Relaxed surfaces of Ba2TaCdO6 (Fm-3m)

Miller indices refer to the conventional cell with roughly a = 8.4 Å. A slab's termination, or an adsorbate's site, needn't be the most stable one. Unless it was free, the lattice is the bulk crystal's, which may come from another functional.

A (331) slab (12 Ba, 6 Cd, 36 O and 6 Ta atoms), relaxed in r2SCAN+rVV10 with the first 24 atoms held:
60
Lattice="5.9014 0 0 2.9507 12.8618 0 0 0 27.288" pbc="T T F"
O 2.951 4.173 11.625
Ba 5.901 4.062 11.651
O 4.507 10.511 11.729
O 7.296 10.511 11.729
Cd 2.951 2.031 12.129
O 1.556 6.412 12.529
O 4.345 6.412 12.529
Ba 0 0 12.608
O 5.901 12.751 12.634
Ta 5.901 10.831 13.087
O 5.901 8.911 13.539
O 1.395 2.388 13.644
O 4.507 2.388 13.644
Ba 2.951 8.8 13.565
Cd 5.901 6.769 14.044
O 4.507 11.151 14.444
O 7.296 11.151 14.444
O 5.901 4.627 14.549
Ba 2.951 4.739 14.523
Ta 5.901 2.708 15.001
Ba 2.951 0.677 15.48
O 5.901 0.788 15.454
O 4.345 7.126 15.559
O 7.458 7.126 15.559
O 4.209 1.096 8.217
O 6.239 3.026 8.364
Cd 5.916 5.124 8.5
O 7.023 9.467 8.675
O 5.737 9.757 8.66
Ba 2.939 3.324 8.95
Ta 5.759 1.294 9.232
O 3.136 12.261 9.491
O 4.353 5.613 9.781
O 1.525 5.733 9.811
Ba 5.896 12.2 9.84
Cd 2.934 10.143 10.208
O 1.63 1.584 10.258
O 4.794 1.773 10.74
O 3.031 8.022 10.709
Ba 5.895 8.04 10.871
Ta 2.945 6.121 11.165
Cd 2.943 11.507 15.98
O 1.498 2.875 16.294
Ba 5.887 9.308 16.317
O 4.57 2.989 16.511
O 2.998 9.401 16.459
Ta 2.963 7.426 16.99
O 3.097 5.536 17.385
O 7.018 11.648 17.442
Ba 5.929 5.636 17.507
Cd 2.876 3.449 17.913
O 7.413 7.88 18.187
O 4.337 7.982 18.225
Ba 5.938 1.578 18.278
O 4.168 11.882 18.295
O 3.201 1.258 18.756
Ta 5.936 12.264 18.809
O 1.055 3.715 18.95
Ba 2.72 9.83 19.284
O 6.559 11.355 20.249

A (311) slab (10 Ba, 5 Cd, 30 O and 5 Ta atoms), relaxed in r2SCAN+rVV10 with the first 16 atoms held:
50
Lattice="5.9014 0 0 -2.9507 9.7864 0 0 0 28.3474" pbc="T T F"
Cd 0 3.559 12.269
O 2.951 0.049 12.795
Ba 0 0 12.898
O 1.556 4.966 12.933
O 4.345 4.966 12.933
Ta 2.951 6.228 13.527
O -1.556 7.489 14.122
O 1.556 7.489 14.122
Ba 2.951 2.669 14.156
O 0 2.62 14.26
Cd 0 8.897 14.786
O 2.951 5.387 15.311
O 1.395 0.518 15.449
O 4.507 0.518 15.449
Ba 0 5.338 15.415
Ta 0 1.779 16.044
O -0.729 4.016 7.343
O 0.729 4.016 7.343
Ta 0 5.423 8.639
O -1.473 6.469 8.995
O 1.473 6.469 8.995
Ba 0 1.763 9.193
O 2.951 1.955 9.318
Cd 2.951 7.955 9.712
O 0 4.346 10.123
O -1.455 9.469 10.366
O 1.455 9.469 10.366
Ba 2.951 4.392 10.518
Ta 2.951 0.877 10.885
O 1.555 2.157 11.627
O 4.346 2.157 11.627
O 2.951 7.056 11.748
Ba 0 7.262 11.731
O 1.39 3.036 16.637
O 4.512 3.036 16.637
Ba 2.951 7.914 16.561
O 0 8.138 16.975
Cd 2.951 4.45 17.295
Ba 2.951 0.959 17.764
O -1.409 5.955 17.911
O 1.409 5.955 17.911
O 0 1.083 17.98
Ta 0 7.122 18.739
Ba 0 3.702 18.939
O 2.951 3.549 19.28
O -1.402 8.255 19.51
O 1.402 8.255 19.51
Cd 2.951 9.6 19.607
Ba 2.951 6.047 20.195
O 0 5.906 20.251

A (100) slab (12 Ba, 6 Cd, 36 O and 6 Ta atoms), relaxed in r2SCAN+rVV10 with the first 28 atoms held:
60
Lattice="8.3459 0 0 0 8.3459 0 0 0 28.3188" pbc="T T F"
O 0 0 11.959
O 4.173 4.173 11.959
Ba 2.086 2.086 12.073
Ba 6.259 2.086 12.073
Ba 2.086 6.259 12.073
Ba 6.259 6.259 12.073
O 4.173 0 12.187
O 0 4.173 12.187
Cd 0 0 14.159
O 2.201 0 14.159
Ta 4.173 0 14.159
O 6.145 0 14.159
O 4.173 1.972 14.159
O 0 2.201 14.159
Ta 0 4.173 14.159
O 1.972 4.173 14.159
Cd 4.173 4.173 14.159
O 6.374 4.173 14.159
O 0 6.145 14.159
O 4.173 6.374 14.159
O 4.173 0 16.132
O 0 4.173 16.132
Ba 2.086 2.086 16.246
Ba 6.259 2.086 16.246
Ba 2.086 6.259 16.246
Ba 6.259 6.259 16.246
O 0 0 16.36
O 4.173 4.173 16.36
O 7.942 0 8.051
O 4.576 4.173 8.051
Ba 6.259 2.086 8.24
Ba 6.259 6.259 8.24
O 6.218 0 9.833
O 6.301 4.173 9.833
Ta 0.092 0 9.93
O 1.955 0 9.941
O 2.217 4.173 9.941
Ta 4.081 4.173 9.93
Cd 4.069 0 10.025
O 8.191 1.964 10.034
O 4.328 2.209 10.034
Cd 0.104 4.173 10.025
O 4.328 6.137 10.034
O 8.191 6.382 10.034
Cd 4.069 0 18.294
O 8.191 1.964 18.285
O 4.328 2.209 18.285
Cd 0.104 4.173 18.294
O 4.328 6.137 18.285
O 8.191 6.382 18.285
Ta 0.092 0 18.389
O 1.955 0 18.378
O 2.217 4.173 18.378
Ta 4.081 4.173 18.389
O 6.218 0 18.486
O 6.301 4.173 18.486
Ba 6.259 2.086 20.079
Ba 6.259 6.259 20.079
O 7.942 0 20.268
O 4.576 4.173 20.268

A (110) slab (8 Ba, 4 Cd, 24 O and 4 Ta atoms), relaxed in r2SCAN+rVV10 with the first 16 atoms held:
40
Lattice="5.9014 0 0 0 8.3459 0 0 0 27.6028" pbc="T T F"
Ta 0 0 12.407
O 0 1.972 12.407
Ba 2.951 2.086 12.407
Cd 0 4.173 12.407
Ba 2.951 6.259 12.407
O 0 6.374 12.407
O 1.395 0 13.801
O 4.507 0 13.801
O 1.556 4.173 13.963
O 4.345 4.173 13.963
Cd 2.951 0 15.358
Ba 0 2.086 15.358
O 2.951 2.201 15.358
Ta 2.951 4.173 15.358
O 2.951 6.145 15.358
Ba 0 6.259 15.358
O 1.245 4.173 8.215
O 4.575 0 8.265
O 4.548 4.173 8.867
Ba 5.822 1.981 9.365
Ta 2.601 4.173 9.4
Ba 5.822 6.365 9.365
Cd 2.938 0 9.48
O 2.748 2.19 9.546
O 2.748 6.156 9.546
O 4.619 4.173 10.368
O 1.305 0 10.868
O 4.414 0 11.118
O 1.792 4.173 11.107
O 1.139 0 16.787
O 4.328 4.173 16.836
O 1.617 4.173 16.904
O 4.282 0 17.34
Ba 2.991 2.024 18.145
Ba 2.991 6.322 18.145
Cd 5.891 4.173 18.297
Ta 0.172 0 18.361
O 5.716 1.943 18.616
O 5.716 6.403 18.616
O 1.706 0 19.422
